Relaxed structures: MnPdTe4

Films of MnPdTe4 with (010) faces were cut to different thicknesses. Each has the bulk's composition, and bare surfaces. Indices refer to the conventional cell of the ordered crystal (C2/m). On the hexagonal axes of the simpler crystal in which Mn and Pd aren't told apart, (010) is of the type {11-20}. The in-plane lattice was held at the bulk's, and all atoms relaxed.

MnPdTe4 (C2/m), spin-polarized, relaxed in r2SCAN (doubtful):
{"group": "C2/m", "cell": {"a": 13.183, "b": 4.014, "c": 6.97, "beta": 121.25}, "sites": [["Mn", "2a", 0, 0, 0], ["Pd", "2d", 0, 0.5, 0.5], ["Te", "4i", 0.1262, 0.5, 0.9541], ["Te", "4i", 0.1266, 0, 0.4572]]}

The (010) surface of MnPdTe4 (C2/m), 4.0 Å film, spin-polarized, relaxed in PBEsol:
12
Lattice="10.7829 0.0428 0 0.0247 6.8714 0 0 0 15.0069" pbc="T T F"
Te 1.747 1.575 6.385
Te 9.061 5.339 6.385
Te 6.933 1.638 6.747
Te 3.875 5.276 6.747
Pd 0.012 3.436 6.96
Mn 0 0 7.275
Mn 5.404 3.457 7.732
Pd 5.391 0.021 8.047
Te 9.254 1.861 8.26
Te 1.554 5.053 8.26
Te 3.657 1.882 8.622
Te 7.151 5.032 8.622

The (010) surface of MnPdTe4 (C2/m), 4.0 Å film, spin-polarized, relaxed in r2SCAN (doubtful):
12
Lattice="11.2685 -0.0605 0 -0.0404 6.9701 0 0 0 15.0069" pbc="T T F"
Te 7.429 1.628 6.554
Te 1.78 1.835 6.573
Te 9.448 5.075 6.573
Te 3.799 5.281 6.554
Mn 0 0 7.519
Pd 5.634 -0.03 7.478
Pd -0.02 3.485 7.529
Mn 5.614 3.455 7.488
Te 3.834 1.62 8.434
Te 7.394 5.29 8.434
Te 9.454 1.766 8.453
Te 1.774 5.143 8.453

The (010) surface of MnPdTe4 (C2/m), 6.0 Å film, spin-polarized, relaxed in PBEsol:
18
Lattice="10.7829 0.0428 0 0.0247 6.8714 0 0 0 17.0139" pbc="T T F"
Te 1.142 1.123 6.505
Te 6.725 1.254 6.545
Te 4.083 5.66 6.545
Te 9.666 5.791 6.505
Pd 0.012 3.436 6.928
Mn 5.404 3.457 7.004
Mn 0 0 8.507
Pd 5.391 0.021 8.507
Te 3.657 2.106 8.507
Te 9.099 2.158 8.507
Te 1.709 4.756 8.507
Te 7.151 4.808 8.507
Mn 5.404 3.457 10.01
Pd 0.012 3.436 10.086
Te 1.142 1.123 10.509
Te 6.725 1.254 10.469
Te 4.083 5.66 10.469
Te 9.666 5.791 10.509

The (010) surface of MnPdTe4 (C2/m), 6.0 Å film, spin-polarized, relaxed in r2SCAN:
18
Lattice="11.2685 -0.0605 0 -0.0404 6.9701 0 0 0 17.0139" pbc="T T F"
Te 0.908 1.12 6.268
Te 10.32 5.79 6.268
Te 7.065 1.205 6.58
Te 4.163 5.704 6.58
Pd -0.02 3.485 7.013
Mn 5.614 3.455 6.983
Mn 0 0 8.507
Pd 5.634 -0.03 8.507
Te 3.838 2.081 8.507
Te 9.343 2.132 8.507
Te 1.885 4.778 8.507
Te 7.39 4.829 8.507
Pd -0.02 3.485 10
Mn 5.614 3.455 10.031
Te 7.065 1.205 10.434
Te 4.163 5.704 10.434
Te 0.908 1.12 10.746
Te 10.32 5.79 10.746

The (010) surface of MnPdTe4 (C2/m), 8.0 Å film, spin-polarized, relaxed in PBEsol:
24
Lattice="10.7829 0.0428 0 0.0247 6.8714 0 0 0 19.0208" pbc="T T F"
Te 6.64 1.24 6.475
Te 4.168 5.674 6.475
Te 1.083 1.054 6.651
Te 9.725 5.86 6.651
Pd 0.012 3.436 6.836
Mn 5.404 3.457 6.795
Pd 5.391 0.021 8.526
Te 3.871 2.231 8.468
Te 6.937 4.683 8.468
Te 9.283 2.247 8.625
Te 1.525 4.667 8.625
Mn 0 0 8.778
Mn 5.404 3.457 10.242
Te 6.904 1.253 10.396
Te 3.903 5.661 10.396
Pd 0.012 3.436 10.495
Te 1.533 1.226 10.553
Te 9.275 5.688 10.553
Mn 0 0 12.226
Pd 5.391 0.021 12.185
Te 4.321 2.403 12.37
Te 6.487 4.511 12.37
Te 9.547 2.26 12.546
Te 1.261 4.654 12.546

The (010) surface of MnPdTe4 (C2/m), 8.0 Å film, spin-polarized, relaxed in r2SCAN:
24
Lattice="11.2685 -0.0605 0 -0.0404 6.9701 0 0 0 19.0208" pbc="T T F"
Te 6.679 0.938 5.891
Te 4.549 5.971 5.891
Mn 5.614 3.455 6.489
Te 1.025 1.052 6.683
Te 10.203 5.858 6.683
Pd -0.02 3.485 6.987
Pd 5.634 -0.03 8.21
Te 4.025 2.212 8.271
Te 7.203 4.698 8.271
Te 9.766 2.226 8.857
Te 1.462 4.683 8.857
Mn 0 0 8.954
Mn 5.614 3.455 10.067
Te 7.116 1.168 10.164
Te 4.112 5.742 10.164
Te 1.589 1.243 10.75
Te 9.639 5.666 10.75
Pd -0.02 3.485 10.81
Pd 5.634 -0.03 12.034
Te 4.589 2.403 12.337
Te 6.639 4.506 12.337
Mn 0 0 12.532
Te 10.204 2.456 13.129
Te 1.024 4.454 13.129
